Relaxed structures from a DFT study of these cases:
- (1-ethyl-1,4-cyclohexadiene)(ethylbenzene)ruthenium adsorbed on a full inhibitor layer of butanethiol (bound by BuSH → C4H9S* + ½ H2; 5.6 per nm²) on bare TiN(100)
- the reaction [C4H9S]* + Ru(PhEt)(Et-chd) → [C4H9S]Ru(PhEt)* + Et-chd (Ru(PhEt)(Et-chd) = (1-ethyl-1,4-cyclohexadiene)(ethylbenzene)ruthenium) at a full inhibitor layer of butanethiol (bound by BuSH → C4H9S* + ½ H2; 5.6 per nm²) on bare TiN(100)
- the reaction Ru(PhEt)(Et-chd) → Ru(PhEt)* + Et-chd* (Ru(PhEt)(Et-chd) = (1-ethyl-1,4-cyclohexadiene)(ethylbenzene)ruthenium) at a full inhibitor layer of butanethiol (bound by BuSH → C4H9S* + ½ H2; 5.6 per nm²) on bare TiN(100)
- (1-ethyl-1,4-cyclohexadiene)(ethylbenzene)ruthenium adsorbed on a full inhibitor layer of butanethiol (bound by BuSH → C4H9S* + ½ H2; 5.6 per nm²), less one molecule per cell, on bare TiN(100)
- the reaction [C4H9S]* + Ru(PhEt)(Et-chd) → [C4H9S]Ru(PhEt)* + Et-chd (Ru(PhEt)(Et-chd) = (1-ethyl-1,4-cyclohexadiene)(ethylbenzene)ruthenium) at a full inhibitor layer of butanethiol (bound by BuSH → C4H9S* + ½ H2; 5.6 per nm²), less one molecule per cell, on bare TiN(100)
- the reaction Ru(PhEt)(Et-chd) → Ru(PhEt)* + Et-chd* (Ru(PhEt)(Et-chd) = (1-ethyl-1,4-cyclohexadiene)(ethylbenzene)ruthenium) at a full inhibitor layer of butanethiol (bound by BuSH → C4H9S* + ½ H2; 5.6 per nm²), less one molecule per cell, on bare TiN(100)

They can include metastable forms and reference structures, such as a clean host or a free molecule. Learned potentials proposed many of the starting structures, and made any amorphous part.

A slab (C52H103N80RuS9Ti80), relaxed in r2SCAN+rVV10 with the first 80 atoms held:
325
Lattice="13.3585 0 0 0 13.3585 0 0 0 32.5" pbc="T T F"
N 0 0 6
N 6.679 0 6
Ti 4.676 0.668 6
Ti 11.355 0.668 6
N 2.672 1.336 6
N 9.351 1.336 6
Ti 0.668 2.004 6
Ti 7.347 2.004 6
N 5.343 2.672 6
N 12.023 2.672 6
Ti 3.34 3.34 6
Ti 10.019 3.34 6
N 1.336 4.008 6
N 8.015 4.008 6
Ti 6.011 4.676 6
Ti 12.691 4.676 6
N 4.008 5.343 6
N 10.687 5.343 6
Ti 2.004 6.011 6
Ti 8.683 6.011 6
N 0 6.679 6
N 6.679 6.679 6
Ti 4.676 7.347 6
Ti 11.355 7.347 6
N 2.672 8.015 6
N 9.351 8.015 6
Ti 0.668 8.683 6
Ti 7.347 8.683 6
N 5.343 9.351 6
N 12.023 9.351 6
Ti 3.34 10.019 6
Ti 10.019 10.019 6
N 1.336 10.687 6
N 8.015 10.687 6
Ti 6.011 11.355 6
Ti 12.691 11.355 6
N 4.008 12.023 6
N 10.687 12.023 6
Ti 2.004 12.691 6
Ti 8.683 12.691 6
Ti 0 0 8.112
Ti 6.679 0 8.112
N 4.676 0.668 8.112
N 11.355 0.668 8.112
Ti 2.672 1.336 8.112
Ti 9.351 1.336 8.112
N 0.668 2.004 8.112
N 7.347 2.004 8.112
Ti 5.343 2.672 8.112
Ti 12.023 2.672 8.112
N 3.34 3.34 8.112
N 10.019 3.34 8.112
Ti 1.336 4.008 8.112
Ti 8.015 4.008 8.112
N 6.011 4.676 8.112
N 12.691 4.676 8.112
Ti 4.008 5.343 8.112
Ti 10.687 5.343 8.112
N 2.004 6.011 8.112
N 8.683 6.011 8.112
Ti 0 6.679 8.112
Ti 6.679 6.679 8.112
N 4.676 7.347 8.112
N 11.355 7.347 8.112
Ti 2.672 8.015 8.112
Ti 9.351 8.015 8.112
N 0.668 8.683 8.112
N 7.347 8.683 8.112
Ti 5.343 9.351 8.112
Ti 12.023 9.351 8.112
N 3.34 10.019 8.112
N 10.019 10.019 8.112
Ti 1.336 10.687 8.112
Ti 8.015 10.687 8.112
N 6.011 11.355 8.112
N 12.691 11.355 8.112
Ti 4.008 12.023 8.112
Ti 10.687 12.023 8.112
N 2.004 12.691 8.112
N 8.683 12.691 8.112
Ti 4.695 0.655 10.213
Ti 11.374 0.672 10.216
N 2.678 1.336 10.234
Ti 0.652 1.997 10.208
Ti 7.362 2.023 10.24
Ti 10.022 3.321 10.246
Ti 5.997 4.662 10.244
Ti 12.7 4.686 10.221
N 10.68 5.347 10.239
Ti 1.982 6.004 10.239
Ti 8.663 6.025 10.21
Ti 4.682 7.334 10.24
Ti 11.338 7.373 10.22
Ti 0.678 8.689 10.223
Ti 7.329 8.678 10.236
Ti 3.332 10 10.232
Ti 10.024 10.033 10.219
Ti 12.677 11.345 10.23
Ti 6.027 11.357 10.223
Ti 2.019 12.666 10.203
Ti 8.674 12.7 10.244
N 6.685 0.012 10.268
N 9.361 1.332 10.277
N 5.342 2.666 10.274
N 12.025 2.68 10.258
Ti 3.339 3.361 10.255
N 1.329 4.001 10.274
N 8.016 4.015 10.277
N 3.994 5.345 10.281
N 6.671 6.669 10.274
N 13.344 6.692 10.265
N 2.673 7.998 10.274
N 9.337 8.032 10.262
N 5.336 9.352 10.27
N 12.025 9.351 10.264
N 1.331 10.685 10.264
N 8.019 10.684 10.268
N 4.019 12.005 10.257
N 10.683 12.036 10.267
N 0.012 13.341 10.26
N 11.445 0.694 12.242
Ti 2.692 1.334 12.214
N 0.712 1.936 12.241
Ti 10.678 5.349 12.222
N 8.724 6.055 12.24
N 10.077 10.059 12.248
N 2.078 12.698 12.223
N 4.624 0.62 12.252
N 7.421 2.039 12.294
N 5.941 4.64 12.311
N 12.65 4.745 12.285
N 1.907 5.98 12.294
N 11.277 7.341 12.28
N 4.724 7.371 12.279
N 0.717 8.709 12.263
N 7.278 8.653 12.298
N 3.274 9.979 12.291
N 12.63 11.329 12.296
N 6.073 11.386 12.257
N 8.621 12.668 12.299
Ti 6.669 0.041 12.37
Ti 9.39 1.335 12.387
Ti 5.347 2.664 12.387
Ti 12.059 2.666 12.371
N 3.324 3.327 12.444
N 10.036 3.347 12.421
Ti 1.274 3.999 12.363
Ti 8.023 4.025 12.392
Ti 3.973 5.332 12.401
Ti 6.692 6.646 12.381
Ti 13.323 6.724 12.367
Ti 2.684 7.979 12.371
Ti 9.327 8.06 12.366
Ti 12.032 9.338 12.375
Ti 5.337 9.367 12.38
Ti 1.331 10.706 12.371
Ti 8.026 10.683 12.373
Ti 4.032 11.979 12.357
Ti 10.684 12.054 12.375
Ti 0.035 13.318 12.366
S 10.299 0.126 14.491
S 6.082 1.471 14.534
S 13.297 2.995 14.524
S 7.678 5.419 14.548
S 3.576 6.67 14.538
S 12.918 8.168 14.548
S 8.94 9.51 14.504
S 4.92 10.777 14.517
S 0.971 12.17 14.491
H 3.97 0.338 14.768
H 12.019 4.985 14.923
H 1.372 5.861 15.107
H 2.741 9.926 15.124
H 8.092 12.742 15.15
H 10.381 3.194 15.223
H 10.71 7.445 15.243
H 6.763 8.727 15.198
H 12.133 11.495 15.232
H 5.54 4.575 15.28
H 3.494 2.723 15.375
C 4.626 0.893 15.453
C 12.288 4.117 15.538
C 2.315 5.971 15.655
C 7.722 8.887 15.701
C 3.687 10.077 15.657
C 13.106 11.623 15.719
C 9.039 12.923 15.669
C 6.496 4.77 15.778
C 11.669 7.6 15.75
H 2.648 4.971 15.948
H 4.052 9.088 15.947
H 8.08 7.91 16.036
C 3.849 2.009 16.133
C 11.043 3.412 16.066
H 6.884 3.809 16.128
H 12.006 6.635 16.129
H 0.067 10.641 16.073
H 9.377 11.966 16.072
H 4.976 0.161 16.187
H 2.042 0.862 16.221
H 8.51 1.537 16.322
H 12.92 4.476 16.354
H 12.702 0.239 16.46
H 11.339 2.44 16.475
H 5.93 6.694 16.531
H 1.764 7.84 16.541
H 7.149 10.793 16.51
H 11.101 9.514 16.555
H 3.031 11.908 16.57
C 8.874 0.604 16.766
H 4.511 2.571 16.803
H 1.382 3.18 16.8
H 10.085 5.216 16.774
C 2.661 1.449 16.908
C 6.317 5.75 16.927
C 2.14 6.867 16.873
C 11.518 8.568 16.915
C 7.569 9.848 16.872
C 3.483 10.96 16.879
C 13.023 12.628 16.859
C 10.284 4.2 17.134
H 9.855 0.824 17.202
H 9.3 3.735 17.265
H 3.123 7.046 17.322
H 12.511 8.793 17.322
H 8.559 10.078 17.282
H 4.458 11.203 17.318
H 0.666 12.779 17.276
H 7.297 5.968 17.371
H 6.943 13.299 17.446
H 0.203 6.177 17.499
H 1.623 10.077 17.499
C 1.811 2.525 17.56
H 4.402 4.999 17.573
H 9.644 7.778 17.626
H 5.697 9.055 17.562
H 11.08 12.026 17.569
H 3.03 0.754 17.673
C 7.93 0.161 17.873
C 1.205 6.286 17.928
C 2.609 10.284 17.93
C 5.376 5.24 18.017
C 10.642 7.994 18.025
C 6.688 9.277 17.975
C 12.086 12.185 17.976
H 0.985 2.092 18.132
H 2.405 3.132 18.244
H 1.537 5.276 18.192
H 3.039 9.308 18.18
H 11.056 7.031 18.343
H 7.101 8.318 18.302
H 8.293 12.582 18.308
H 5.767 4.302 18.43
H 11.975 4.721 18.414
H 12.415 11.213 18.362
H 7.42 2.158 18.54
C 10.998 4.234 18.479
H 11.712 0.819 18.744
H 4.81 7.204 18.747
H 11.167 3.22 18.853
H 10.133 9.896 18.944
H 6.141 11.175 18.877
C 7.807 1.222 18.957
H 0.766 8.15 18.953
H 2.069 12.107 18.986
C 5.2 6.26 19.135
C 12.034 13.198 19.111
H 10.415 4.771 19.231
C 1.12 7.143 19.185
C 10.532 8.919 19.229
C 6.553 10.206 19.173
C 2.462 11.11 19.198
H 8.783 1.444 19.399
H 5.18 2.209 19.364
H 6.156 6.478 19.619
H 7.526 10.393 19.636
H 13.021 13.329 19.564
H 2.101 7.242 19.659
H 11.513 9.087 19.682
H 3.431 11.24 19.685
H 7.139 0.912 19.763
H 4.513 5.911 19.909
H 0.436 6.707 19.917
H 5.896 9.781 19.936
H 1.791 10.631 19.915
H 11.342 12.891 19.899
H 0.487 3.91 20.025
H 9.878 8.5 19.997
C 4.394 1.967 20.068
H 3.631 4.004 20.15
H 4.865 13.205 20.1
C 4.214 0.624 20.483
C 3.518 2.993 20.524
H 7.077 3.353 20.669
H 13.137 2.746 21.142
C 0.264 3.723 21.078
H 8.675 5.219 21.181
H 6.239 4.767 21.293
H 12.91 4.478 21.415
C 3.248 0.327 21.456
C 2.514 2.704 21.465
C 6.936 3.967 21.563
H 2.014 4.739 21.843
H 3.128 12.674 21.824
C 1.544 3.755 21.917
C 2.435 1.378 21.974
C 8.275 4.584 21.975
H 7.244 1.257 22.058
H 9.011 3.806 22.192
Ru 4.529 1.996 22.268
C 6.33 3.134 22.657
H 1.714 1.159 22.755
C 6.608 1.75 22.788
H 8.166 5.2 22.871
H 1.3 3.595 22.971
H 5.452 4.825 23.658
C 5.803 3.82 23.906
H 6.43 0.017 24.053
C 6.357 1.102 24.134
C 4.634 2.908 24.209
C 4.916 1.524 24.33
H 3.713 3.319 24.608
H 6.538 3.917 24.724
H 4.213 0.858 24.819
H 7.044 1.424 24.936

A slab (C52H103N80RuS9Ti80), relaxed in r2SCAN+rVV10 with the first 80 atoms held:
325
Lattice="13.3585 0 0 0 13.3585 0 0 0 32.5" pbc="T T F"
N 0 0 6
N 6.679 0 6
Ti 4.676 0.668 6
Ti 11.355 0.668 6
N 2.672 1.336 6
N 9.351 1.336 6
Ti 0.668 2.004 6
Ti 7.347 2.004 6
N 5.343 2.672 6
N 12.023 2.672 6
Ti 3.34 3.34 6
Ti 10.019 3.34 6
N 1.336 4.008 6
N 8.015 4.008 6
Ti 6.011 4.676 6
Ti 12.691 4.676 6
N 4.008 5.343 6
N 10.687 5.343 6
Ti 2.004 6.011 6
Ti 8.683 6.011 6
N 0 6.679 6
N 6.679 6.679 6
Ti 4.676 7.347 6
Ti 11.355 7.347 6
N 2.672 8.015 6
N 9.351 8.015 6
Ti 0.668 8.683 6
Ti 7.347 8.683 6
N 5.343 9.351 6
N 12.023 9.351 6
Ti 3.34 10.019 6
Ti 10.019 10.019 6
N 1.336 10.687 6
N 8.015 10.687 6
Ti 6.011 11.355 6
Ti 12.691 11.355 6
N 4.008 12.023 6
N 10.687 12.023 6
Ti 2.004 12.691 6
Ti 8.683 12.691 6
Ti 0 0 8.112
Ti 6.679 0 8.112
N 4.676 0.668 8.112
N 11.355 0.668 8.112
Ti 2.672 1.336 8.112
Ti 9.351 1.336 8.112
N 0.668 2.004 8.112
N 7.347 2.004 8.112
Ti 5.343 2.672 8.112
Ti 12.023 2.672 8.112
N 3.34 3.34 8.112
N 10.019 3.34 8.112
Ti 1.336 4.008 8.112
Ti 8.015 4.008 8.112
N 6.011 4.676 8.112
N 12.691 4.676 8.112
Ti 4.008 5.343 8.112
Ti 10.687 5.343 8.112
N 2.004 6.011 8.112
N 8.683 6.011 8.112
Ti 0 6.679 8.112
Ti 6.679 6.679 8.112
N 4.676 7.347 8.112
N 11.355 7.347 8.112
Ti 2.672 8.015 8.112
Ti 9.351 8.015 8.112
N 0.668 8.683 8.112
N 7.347 8.683 8.112
Ti 5.343 9.351 8.112
Ti 12.023 9.351 8.112
N 3.34 10.019 8.112
N 10.019 10.019 8.112
Ti 1.336 10.687 8.112
Ti 8.015 10.687 8.112
N 6.011 11.355 8.112
N 12.691 11.355 8.112
Ti 4.008 12.023 8.112
Ti 10.687 12.023 8.112
N 2.004 12.691 8.112
N 8.683 12.691 8.112
Ti 4.695 0.655 10.212
Ti 11.374 0.672 10.218
N 2.678 1.336 10.234
Ti 0.652 1.997 10.208
Ti 7.364 2.022 10.24
Ti 10.023 3.321 10.246
Ti 5.996 4.662 10.244
Ti 12.7 4.686 10.222
N 10.681 5.346 10.24
Ti 1.981 6.005 10.239
Ti 8.664 6.024 10.21
Ti 4.682 7.335 10.24
Ti 11.338 7.372 10.22
Ti 0.678 8.689 10.223
Ti 7.329 8.678 10.236
Ti 3.332 10 10.231
Ti 10.025 10.033 10.22
Ti 12.677 11.345 10.23
Ti 6.028 11.357 10.222
Ti 2.018 12.666 10.202
Ti 8.675 12.699 10.243
N 6.686 0.012 10.268
N 9.362 1.331 10.278
N 5.343 2.666 10.273
N 12.026 2.68 10.26
Ti 3.339 3.361 10.256
N 1.329 4.001 10.274
N 8.016 4.015 10.276
N 3.993 5.346 10.282
N 6.671 6.668 10.274
N 13.344 6.692 10.265
N 2.673 7.998 10.274
N 9.337 8.032 10.261
N 5.335 9.352 10.27
N 12.025 9.351 10.264
N 1.331 10.686 10.264
N 8.02 10.683 10.269
N 4.019 12.004 10.257
N 10.683 12.037 10.268
N 0.012 13.341 10.261
N 4.623 0.619 12.246
N 11.445 0.694 12.246
Ti 2.692 1.334 12.213
N 0.713 1.937 12.242
Ti 10.678 5.348 12.222
N 8.725 6.055 12.241
N 2.079 12.698 12.222
N 7.422 2.039 12.293
N 5.94 4.64 12.309
N 12.651 4.744 12.288
N 1.907 5.981 12.294
N 11.277 7.341 12.278
N 4.724 7.371 12.279
N 0.718 8.71 12.262
N 7.277 8.652 12.294
N 3.274 9.98 12.292
N 10.076 10.059 12.252
N 12.631 11.33 12.297
N 6.073 11.385 12.256
N 8.621 12.667 12.297
Ti 6.669 0.038 12.368
Ti 9.391 1.334 12.388
Ti 5.348 2.664 12.384
Ti 12.062 2.666 12.375
N 3.325 3.327 12.444
N 10.037 3.346 12.421
Ti 1.275 3.999 12.364
Ti 8.023 4.025 12.392
Ti 3.97 5.335 12.401
Ti 6.692 6.644 12.38
Ti 13.324 6.724 12.366
Ti 2.684 7.982 12.373
Ti 9.328 8.058 12.367
Ti 12.032 9.34 12.375
Ti 5.336 9.366 12.379
Ti 1.331 10.707 12.371
Ti 8.026 10.68 12.373
Ti 4.032 11.979 12.356
Ti 10.684 12.055 12.378
Ti 0.036 13.318 12.367
S 10.288 0.113 14.498
S 6.077 1.456 14.519
S 13.301 2.992 14.536
S 7.673 5.407 14.545
S 3.563 6.7 14.539
S 12.913 8.174 14.543
S 8.931 9.486 14.506
S 4.927 10.784 14.515
S 0.978 12.175 14.491
H 3.939 0.365 14.731
H 12.022 4.98 14.937
H 1.343 5.934 15.108
H 8.089 12.668 15.085
H 10.381 3.183 15.201
H 5.525 4.564 15.228
H 10.705 7.451 15.239
H 6.756 8.678 15.18
H 2.748 9.955 15.158
H 12.152 11.466 15.233
C 4.61 0.892 15.423
H 3.532 2.755 15.37
C 12.282 4.107 15.548
C 9.01 12.88 15.639
C 6.474 4.737 15.745
C 2.288 6.029 15.656
C 11.665 7.605 15.745
C 7.713 8.837 15.69
C 3.7 10.11 15.678
C 13.118 11.628 15.724
H 2.604 5.024 15.949
H 8.075 7.858 16.011
H 4.063 9.125 15.985
H 4.94 0.143 16.147
C 3.873 2.025 16.118
C 11.028 3.403 16.056
H 6.849 3.764 16.073
H 12.002 6.639 16.123
H 0.1 10.661 16.102
H 9.36 11.932 16.054
H 2.007 0.969 16.227
H 8.4 1.477 16.272
H 12.662 0.249 16.418
H 12.905 4.459 16.375
H 11.313 2.43 16.472
H 5.945 6.653 16.548
H 1.754 7.904 16.542
H 11.097 9.519 16.549
H 7.123 10.725 16.526
H 3.041 11.955 16.555
C 8.755 0.547 16.731
H 10.047 5.206 16.73
H 4.56 2.558 16.783
C 13.001 12.655 16.841
C 2.676 1.506 16.906
H 1.52 3.321 16.859
C 6.278 5.68 16.922
C 2.123 6.929 16.874
C 11.517 8.575 16.909
C 7.547 9.779 16.875
C 3.517 11.025 16.881
C 10.248 4.196 17.103
H 9.696 0.784 17.241
H 9.266 3.724 17.226
H 6.835 13.078 17.225
H 3.108 7.101 17.322
H 12.512 8.804 17.31
H 8.534 10.009 17.293
H 4.502 11.295 17.283
H 0.636 12.838 17.264
H 4.3 5.006 17.413
H 7.241 5.843 17.423
H 0.185 6.242 17.502
H 5.675 8.969 17.548
H 11.066 12.019 17.537
H 3.027 0.772 17.644
C 1.913 2.62 17.599
H 9.649 7.783 17.632
H 1.705 10.101 17.581
C 7.736 0.057 17.751
C 5.254 5.159 17.928
C 1.185 6.357 17.932
C 10.649 8.002 18.024
C 6.665 9.186 17.967
C 2.688 10.376 17.983
C 12.061 12.213 17.956
H 1.066 2.239 18.176
H 1.516 5.35 18.211
H 6.903 1.987 18.267
H 2.566 3.176 18.279
H 5.562 4.173 18.296
H 11.067 7.041 18.344
H 7.077 8.22 18.279
H 3.163 9.436 18.286
H 8.135 12.534 18.265
H 11.922 4.738 18.395
H 12.409 11.259 18.368
C 10.943 4.253 18.458
H 11.62 0.852 18.67
C 7.374 1.133 18.762
H 4.807 7.112 18.762
H 11.105 3.247 18.855
H 0.751 8.236 18.933
H 10.146 9.908 18.939
H 6.106 11.065 18.902
H 1.989 12.198 18.936
C 5.058 6.105 19.105
C 11.965 13.251 19.066
H 10.351 4.807 19.189
C 1.097 7.229 19.179
C 10.545 8.932 19.226
C 6.524 10.094 19.18
C 2.509 11.274 19.199
H 8.266 1.502 19.276
H 12.94 0.065 19.53
H 6.682 0.763 19.522
H 7.496 10.278 19.645
H 3.477 11.548 19.631
H 5.967 6.182 19.708
H 2.075 7.328 19.658
H 11.528 9.101 19.674
H 4.252 5.769 19.761
H 0.404 6.808 19.911
H 5.871 9.652 19.936
H 11.272 12.944 19.852
H 2.606 1.24 20.029
H 9.893 8.517 19.998
H 1.925 10.775 19.977
H 7.02 3.773 20.25
H 1.886 3.603 20.422
H 5.032 2.262 20.515
H 12.438 4.705 20.812
C 1.987 1.477 20.886
H 4.609 3.927 20.886
C 1.582 2.822 21.111
C 5.201 3.074 21.231
C 6.681 3.463 21.241
H 1.821 12.764 21.537
H 7.3 2.623 21.563
C 1.544 0.432 21.744
H 6.858 4.292 21.931
C 12.409 4.864 21.891
H 1.164 5.26 22.101
H 12.1 5.895 22.076
H 5.008 0.523 22.292
C 0.849 3.162 22.262
H 11.645 4.2 22.301
C 0.417 4.577 22.515
C 4.73 2.655 22.595
C 0.806 0.755 22.891
Ru 2.691 2.01 22.897
C 4.723 1.296 23.001
C 0.515 2.119 23.178
H 4.546 4.677 23.305
H 0.382 4.757 23.593
H 0.502 13.339 23.584
C 4.726 3.68 23.716
H -0.001 2.373 24.097
H 5.66 3.727 24.303
C 4.71 1.003 24.486
C 3.516 3.195 24.482
H 4.516 13.302 24.663
C 3.506 1.834 24.876
H 5.642 1.264 25.016
H 2.852 3.91 24.959
H 2.836 1.492 25.658
